Relaxed structures: Fm-3m TiC(100) on Cmcm CaTi2O4(001)

5 cells of TiC(100) on 3 of CaTi2O4(001), with [031] along [310]; the film is strained by +0.3% and −4.8% in the plane and +1.3% along its normal. The learned potential PET-MAD placed the film on the substrate, for up to three pairs of terminations. DFT then relaxed up to 6 Å on each side of the interface, with the rest of the substrate held and the rest of the film rigid, and the same atoms of each slab alone.

The interface (30 C, 9 Ca, 36 O and 48 Ti atoms), relaxed in r2SCAN+rVV10:
123
Lattice="4.6051 4.8498 0 -4.6051 4.8498 0 0 0 40.32" pbc="T T F"
Ca 0.004 1.045 7.027
O -3.068 4.346 7
O 0.003 4.346 7
O 3.073 4.346 7
Ca -1.531 5.895 7.027
Ca 1.539 5.895 7.027
O -1.533 2.244 8.264
O 1.537 2.244 8.264
O 0.002 7.094 8.264
Ti -3.065 3.652 8.709
Ti 0.005 3.652 8.709
Ti 3.075 3.653 8.709
O -4.602 4.849 9.404
O -1.532 4.849 9.404
O 1.538 4.849 9.404
Ti -3.068 6.056 10.046
Ti 0.002 6.056 10.046
Ti 3.072 6.056 10.046
O 0.001 2.586 10.446
O -1.534 7.436 10.446
O 1.536 7.436 10.446
Ca -1.535 3.679 11.875
Ca 1.535 3.679 11.875
O -3.07 5.444 11.875
O 0 5.444 11.875
O 3.07 5.444 11.875
Ca 0 8.528 11.875
O 0 2.589 13.31
O -1.535 7.438 13.31
O 1.535 7.438 13.31
Ti -3.07 6.05 13.739
Ti 0 6.05 13.739
Ti 3.07 6.05 13.739
O 0 0 14.382
O -1.535 4.85 14.382
O 1.535 4.85 14.382
Ti -3.07 3.65 15.024
Ti 0 3.65 15.024
Ti 3.07 3.65 15.024
O -1.535 2.261 15.453
O 1.535 2.261 15.453
O 0 7.111 15.453
O 0.003 4.315 16.814
Ca 0.003 1.173 16.948
O -3.092 4.236 16.877
O 3.078 4.272 16.858
Ca -1.561 6.019 16.915
Ca 1.543 6.053 16.933
O -1.529 2.33 18.335
O 1.552 2.339 18.272
O -0.038 7.152 18.266
Ti 3.028 3.646 18.73
Ti -0.009 3.708 18.671
Ti -3.141 3.62 18.79
O -1.653 4.92 19.242
O 1.591 4.957 19.199
O -0.022 0.108 19.319
Ti -0.057 5.978 20.052
Ti -3.147 6.208 20.198
Ti 3.135 6.256 20.167
O 0.126 2.798 20.312
O 1.468 7.276 20.344
O -1.489 7.389 20.333
C -0.37 5.399 22.099
Ti 0.492 3.444 22.328
C 2.383 4.479 22.287
C -3.161 6.294 22.285
C -1.335 2.432 22.414
Ti -1.318 7.405 22.386
Ti -2.249 4.387 22.533
Ti 1.442 6.406 22.524
C 0.517 8.338 22.525
Ti -0.39 0.507 22.602
C 0.523 3.457 24.534
C -0.401 0.546 24.625
Ti -1.305 2.479 24.63
C -2.226 4.431 24.574
Ti 2.344 4.415 24.634
Ti -0.398 5.395 24.643
Ti -3.145 6.384 24.622
C 1.43 6.354 24.601
C -1.33 7.331 24.576
Ti 0.51 8.287 24.652
Ti -0.399 0.543 26.795
C -1.321 2.485 26.778
Ti 0.518 3.45 26.792
Ti -2.243 4.421 26.795
C 2.361 4.42 26.771
C -0.402 5.389 26.765
C -3.164 6.363 26.771
Ti 1.442 6.362 26.795
Ti -1.327 7.331 26.792
C 0.521 8.303 26.789
C -0.401 0.54 28.973
Ti -1.323 2.483 28.96
C 0.52 3.45 28.973
C -2.243 4.42 28.973
Ti 2.361 4.423 28.96
Ti -0.402 5.393 28.96
Ti -3.165 6.363 28.96
C 1.441 6.36 28.973
C -1.322 7.33 28.973
Ti 0.519 8.303 28.96
Ti -0.402 0.543 31.125
C -1.324 2.481 31.148
Ti 0.519 3.453 31.125
Ti -2.244 4.423 31.125
C 2.36 4.421 31.148
C -0.403 5.391 31.148
C -3.166 6.361 31.148
Ti 1.44 6.363 31.125
Ti -1.322 7.333 31.125
C 0.518 8.301 31.148
Ti -1.324 2.483 33.242
Ti 2.36 4.423 33.242
Ti -0.403 5.393 33.242
Ti -3.166 6.363 33.242
Ti 0.518 8.303 33.242
C -0.402 0.542 33.352
C 0.519 3.452 33.352
C -2.244 4.422 33.352
C 1.44 6.362 33.352
C -1.323 7.332 33.352

The strained slab of Fm-3m TiC(100) alone (30 C and 30 Ti atoms), relaxed in r2SCAN+rVV10:
60
Lattice="4.6051 4.8498 0 -4.6051 4.8498 0 0 0 24" pbc="T T F"
C 1.428 1.51 6.503
C -1.335 2.48 6.504
C 2.349 4.42 6.504
C -0.414 5.39 6.504
C 0.507 8.3 6.504
Ti -0.414 0.54 6.615
Ti 0.507 3.45 6.615
Ti -2.256 4.42 6.615
Ti 1.428 6.36 6.615
Ti -1.335 7.33 6.615
C -0.414 0.54 8.714
C 0.507 3.45 8.714
C -2.256 4.42 8.714
C 1.428 6.36 8.714
C -1.335 7.33 8.714
Ti 1.428 1.51 8.751
Ti -1.335 2.48 8.751
Ti 2.349 4.42 8.751
Ti -0.414 5.39 8.751
Ti 0.507 8.3 8.751
Ti -0.413 0.539 10.916
C 1.429 1.51 10.898
C -1.335 2.48 10.898
Ti 0.508 3.449 10.916
Ti -2.256 4.419 10.916
C 2.35 4.42 10.898
C -0.413 5.389 10.898
Ti 1.429 6.359 10.916
Ti -1.334 7.329 10.916
C 0.508 8.299 10.898
C -0.412 0.538 13.098
Ti 1.428 1.51 13.085
Ti -1.335 2.48 13.085
C 0.509 3.448 13.098
C -2.254 4.418 13.098
Ti 2.349 4.42 13.085
Ti -0.414 5.39 13.085
C 1.43 6.358 13.098
C -1.333 7.328 13.098
Ti 0.507 8.3 13.085
Ti -0.413 0.54 15.251
C 1.428 1.509 15.273
C -1.335 2.478 15.273
Ti 0.508 3.45 15.251
Ti -2.255 4.42 15.251
C 2.349 4.418 15.273
C -0.414 5.388 15.273
Ti 1.429 6.36 15.251
Ti -1.334 7.33 15.251
C 0.507 8.298 15.273
Ti 1.428 1.51 17.368
Ti -1.335 2.48 17.368
Ti 2.349 4.42 17.368
Ti -0.414 5.39 17.368
Ti 0.507 8.3 17.368
C -0.413 0.54 17.478
C 0.508 3.45 17.478
C -2.255 4.42 17.478
C 1.429 6.359 17.478
C -1.334 7.329 17.478

The interface (30 C, 9 Ca, 36 O and 48 Ti atoms), relaxed in r2SCAN+rVV10:
123
Lattice="4.6051 4.8498 0 -4.6051 4.8498 0 0 0 40.32" pbc="T T F"
O -0.002 2.514 6.616
O -1.537 7.363 6.616
O 1.533 7.363 6.616
Ti -3.071 6.229 7.195
Ti -0.001 6.229 7.195
Ti 3.069 6.229 7.195
O -0.001 0.096 7.694
O -1.536 4.946 7.694
O 1.534 4.946 7.694
Ti -3.068 3.697 8.236
Ti 0.002 3.697 8.236
Ti 3.072 3.697 8.236
O -1.535 2.293 8.802
O 1.535 2.293 8.802
O 0 7.143 8.802
O -3.071 4.255 10.145
O -0.001 4.255 10.145
O 3.069 4.255 10.145
Ca 0.001 1.144 10.182
Ca -1.534 5.994 10.182
Ca 1.536 5.994 10.182
O -1.535 2.261 11.572
O 1.535 2.261 11.572
O 0 7.111 11.572
Ti -3.07 3.65 12.001
Ti 0 3.65 12.001
Ti 3.07 3.65 12.001
O 0 0 12.643
O -1.535 4.85 12.643
O 1.535 4.85 12.643
Ti -3.07 6.05 13.286
Ti 0 6.05 13.286
Ti 3.07 6.05 13.286
O 0 2.589 13.715
O -1.535 7.438 13.715
O 1.535 7.438 13.715
Ca -1.535 3.679 15.15
Ca 1.535 3.679 15.15
O -3.07 5.444 15.15
O 0 5.444 15.15
O 3.07 5.444 15.15
Ca 0 8.528 15.15
O 0.011 2.55 16.558
O -1.542 7.409 16.572
O 1.53 7.405 16.568
Ti -3.064 6.06 16.989
Ti -0.012 6.063 16.992
Ti 3.075 6.059 16.989
O -1.527 4.788 17.537
O 1.545 4.802 17.512
O -0.019 9.653 17.555
Ti 0.034 3.649 18.319
Ti -3.08 3.667 18.276
Ti 3.046 3.638 18.373
O -1.502 2.254 18.713
O -0.046 7.093 18.727
O 1.553 2.217 18.762
O 0.061 4.429 19.906
O -3.099 4.216 19.992
O 3.018 4.432 19.969
Ca 0.024 1.067 20.16
Ca -1.546 5.841 20.236
Ca 1.555 6.155 20.176
C 2.143 6.685 22.622
C 0.313 0.903 22.671
C -0.632 7.634 22.701
Ti -3.376 3.797 22.792
C 1.216 3.789 22.838
C -1.533 4.785 22.781
Ti -0.617 2.844 22.912
Ti 3.05 4.729 22.854
Ti 0.292 5.72 22.982
Ti -2.471 6.72 22.993
C -3.387 3.79 24.943
Ti 0.29 0.869 25.036
C -0.63 2.816 24.977
Ti 1.225 3.795 25.049
Ti -1.556 4.753 25.04
C 3.069 4.764 24.962
C 0.302 5.74 25.005
C -2.467 6.701 25.01
Ti 2.147 6.706 25.042
Ti -0.608 7.683 25.044
C 0.299 0.881 27.167
Ti -0.622 2.822 27.197
Ti -3.384 3.793 27.195
C 1.221 3.793 27.179
C -1.543 4.76 27.175
Ti 3.064 4.762 27.196
Ti 0.3 5.732 27.199
Ti -2.464 6.702 27.199
C 2.143 6.703 27.165
C -0.62 7.674 27.17
Ti 0.299 0.883 29.359
C -0.62 2.821 29.372
C -3.383 3.791 29.372
Ti 1.22 3.793 29.359
Ti -1.543 4.763 29.359
C 3.064 4.761 29.372
C 0.301 5.731 29.372
C -2.462 6.701 29.372
Ti 2.141 6.703 29.359
Ti -0.622 7.673 29.359
C 0.299 0.882 31.547
Ti -0.621 2.823 31.525
Ti -3.384 3.793 31.525
C 1.22 3.792 31.547
C -1.543 4.762 31.547
Ti 3.063 4.763 31.525
Ti 0.3 5.733 31.525
Ti -2.463 6.703 31.525
C 2.141 6.702 31.547
C -0.622 7.672 31.547
Ti 0.299 0.883 33.642
Ti 1.22 3.793 33.642
Ti -1.543 4.763 33.642
Ti 2.141 6.703 33.642
Ti -0.622 7.673 33.642
C -0.621 2.823 33.752
C -3.384 3.793 33.752
C 3.063 4.763 33.752
C 0.3 5.733 33.752
C -2.463 6.703 33.752
